Relaxed point defects in NbHf2Si2 (P4/mbm)

Each is one defect in a periodic cell, named by the atoms that it adds and removes. Nearby atoms may have rearranged, and its site needn't be the most stable one. Unless it was free, the lattice is the bulk crystal's, which may come from another functional.

One Hf vacancy (Hf23Nb12Si24), relaxed in r2SCAN:
59
Lattice="6.818 6.818 0 -6.818 6.818 0 0 0 11.121" pbc="T T T"
Nb -0.001 0.005 0.003
Si 0.865 2.587 0.026
Nb -3.404 3.408 0.003
Nb 3.414 3.415 0.007
Si -0.822 4.274 0.026
Nb 0.006 6.823 0.007
Si 4.24 7.649 0.003
Si 2.501 5.91 0.1
Hf -1.197 2.212 1.853
Hf -2.218 5.634 1.853
Hf 4.617 5.613 1.853
Hf -4.593 8.009 1.853
Hf 2.204 8.026 1.853
Hf -1.2 9.027 1.853
Hf 1.2 11.427 1.853
Si 2.501 5.91 3.607
Nb -0.001 0.005 3.704
Si 0.865 2.587 3.681
Nb -3.404 3.408 3.704
Nb 3.414 3.415 3.7
Si -0.822 4.274 3.681
Si -4.259 5.968 3.71
Nb 0.006 6.823 3.7
Si 4.24 7.649 3.704
Si -2.556 7.671 3.715
Si 0.847 9.374 3.708
Si -0.853 11.074 3.708
Hf -1.191 2.218 5.544
Hf 4.598 5.625 5.548
Hf 2.216 8.007 5.548
Hf 1.204 4.613 5.561
Hf -2.213 5.613 5.554
Hf -4.614 8.014 5.554
Hf -1.197 9.03 5.575
Hf 1.196 11.423 5.553
Nb -0.001 0 7.414
Si 0.847 2.558 7.414
Nb -3.409 3.408 7.414
Si -0.851 4.256 7.414
Si -4.261 5.966 7.414
Si 2.564 5.973 7.414
Nb -0.003 6.822 7.414
Si -2.566 7.661 7.414
Si 4.265 7.674 7.414
Si 0.861 9.378 7.414
Nb -3.405 10.224 7.414
Si -0.849 11.088 7.414
Hf -1.191 2.218 9.284
Hf 1.204 4.613 9.267
Hf -2.213 5.613 9.274
Hf 4.598 5.625 9.28
Hf -4.614 8.014 9.274
Hf 2.216 8.007 9.28
Hf -1.197 9.03 9.253
Hf 1.196 11.423 9.275
Si -4.259 5.968 11.118
Si -2.556 7.671 11.113
Si 0.847 9.374 11.12
Si -0.853 11.074 11.12

One Nb vacancy (Hf24Nb11Si24), relaxed in r2SCAN:
59
Lattice="6.818 6.818 0 -6.818 6.818 0 0 0 11.121" pbc="T T T"
Si 0.85 2.578 0
Nb -3.409 3.409 0
Nb 3.409 3.409 0
Si -0.838 4.26 0
Si -4.24 5.968 0
Si 2.558 5.98 0
Nb 0 6.818 0
Si -2.558 7.656 0
Si 4.24 7.668 0
Si 0.838 9.376 0
Si -0.85 11.058 0
Hf -1.192 2.216 1.848
Hf 1.201 4.614 1.844
Hf -2.204 5.617 1.844
Hf 4.602 5.626 1.848
Hf -4.602 8.01 1.848
Hf 2.204 8.019 1.844
Hf -1.201 9.022 1.844
Hf 1.192 11.42 1.848
Si 0.851 2.552 3.701
Nb -3.409 3.409 3.688
Nb 3.409 3.409 3.688
Si -0.85 4.253 3.7
Si -4.266 5.967 3.701
Si 2.565 5.968 3.7
Nb 0 6.818 3.706
Si -2.565 7.668 3.7
Si 4.266 7.669 3.701
Si 0.85 9.383 3.7
Si -0.851 11.084 3.701
Nb 0 0 3.778
Hf -1.198 2.216 5.56
Hf 1.198 4.606 5.56
Hf -2.212 5.62 5.56
Hf 4.602 5.62 5.56
Hf -4.602 8.016 5.56
Hf 2.212 8.016 5.56
Hf -1.198 9.03 5.56
Hf 1.198 11.42 5.56
Nb 0 0 7.343
Si 0.851 2.552 7.419
Nb -3.409 3.409 7.433
Nb 3.409 3.409 7.433
Si -0.85 4.253 7.421
Si -4.266 5.967 7.419
Si 2.565 5.968 7.421
Nb 0 6.818 7.415
Si -2.565 7.668 7.421
Si 4.266 7.669 7.419
Si 0.85 9.383 7.421
Si -0.851 11.084 7.419
Hf -1.192 2.216 9.272
Hf 1.201 4.614 9.277
Hf -2.204 5.617 9.277
Hf 4.602 5.626 9.272
Hf -4.602 8.01 9.272
Hf 2.204 8.019 9.277
Hf -1.201 9.022 9.277
Hf 1.192 11.42 9.272

One Si vacancy (Hf24Nb12Si23), relaxed in r2SCAN:
59
Lattice="6.818 6.818 0 -6.818 6.818 0 0 0 11.121" pbc="T T T"
Si 0.851 2.565 0
Nb -3.412 3.416 0
Nb 3.39 3.41 0
Si -0.844 4.26 0
Si -4.255 5.972 0
Nb -6.811 6.815 0
Nb 0.001 6.799 0
Si 4.209 7.618 0
Si -2.55 7.677 0
Si 0.848 9.358 0
Si -0.869 11.075 0
Hf -1.198 2.211 1.827
Hf 1.193 4.602 1.841
Hf -2.209 5.626 1.842
Hf -4.601 8.018 1.842
Hf -1.195 9.032 1.849
Hf 1.196 11.423 1.847
Hf 4.617 5.629 1.857
Hf 2.22 8.026 1.857
Si 0.847 2.559 3.698
Nb 3.406 3.412 3.701
Si -0.85 4.256 3.698
Si -4.257 5.97 3.706
Si 2.563 5.972 3.678
Nb 0.003 6.815 3.701
Nb 6.812 6.814 3.694
Si -2.555 7.672 3.703
Si 4.266 7.675 3.706
Si 0.85 9.375 3.705
Nb 3.405 10.221 3.694
Si -0.852 11.077 3.705
Hf -1.194 2.215 5.56
Hf 1.2 4.609 5.56
Hf -2.206 5.626 5.56
Hf 4.603 5.627 5.56
Hf -4.601 8.021 5.56
Hf 2.218 8.012 5.56
Hf -1.197 9.03 5.56
Hf 1.197 11.424 5.56
Si 0.847 2.559 7.423
Nb 3.406 3.412 7.42
Si -0.85 4.256 7.423
Si -4.257 5.97 7.415
Si 2.563 5.972 7.442
Nb 0.003 6.815 7.42
Nb 6.812 6.814 7.427
Si -2.555 7.672 7.418
Si 4.266 7.675 7.415
Si 0.85 9.375 7.416
Nb 3.405 10.221 7.427
Si -0.852 11.077 7.416
Hf -1.198 2.211 9.294
Hf 1.193 4.602 9.28
Hf -2.209 5.626 9.279
Hf 4.617 5.629 9.264
Hf -4.601 8.018 9.279
Hf 2.22 8.026 9.264
Hf -1.195 9.032 9.272
Hf 1.196 11.423 9.274
